Relaxed structures from a DFT study of gaseous WSF4; name: tetrafluorosulfidotungsten

They can include metastable forms and fragments. An ion may have rearranged or come apart. Learned potentials proposed many of the starting structures.

The neutral form of WSF4 (4 F, 1 S and 1 W atoms, singlet), relaxed in ωB97X-D3(BJ):
6
pbc="F F F"
W 0.009 0 0.007
S -1.568 -0.035 -1.344
F -0.529 -1.05 1.432
F -0.316 1.44 1.123
F 1.097 -1.423 -0.455
F 1.308 1.068 -0.764

The cation of WSF4 (4 F, 1 S and 1 W atoms, charge +1, doublet), relaxed in ωB97X-D3(BJ):
6
pbc="F F F"
W 0.08 -0.031 0.126
S -1.096 0.42 -1.719
F -0.724 -1.08 1.343
F -0.684 1.461 0.818
F 0.705 -1.467 -0.788
F 1.72 0.697 0.221

The anion of WSF4 (4 F, 1 S and 1 W atoms, charge -1, doublet), relaxed in ωB97X-D3(BJ):
6
pbc="F F F"
W -0.059 -0.003 -0.047
S -1.719 -0.091 -1.38
F -0.428 -1.054 1.518
F -0.279 1.474 1.159
F 1.166 -1.427 -0.449
F 1.319 1.101 -0.801
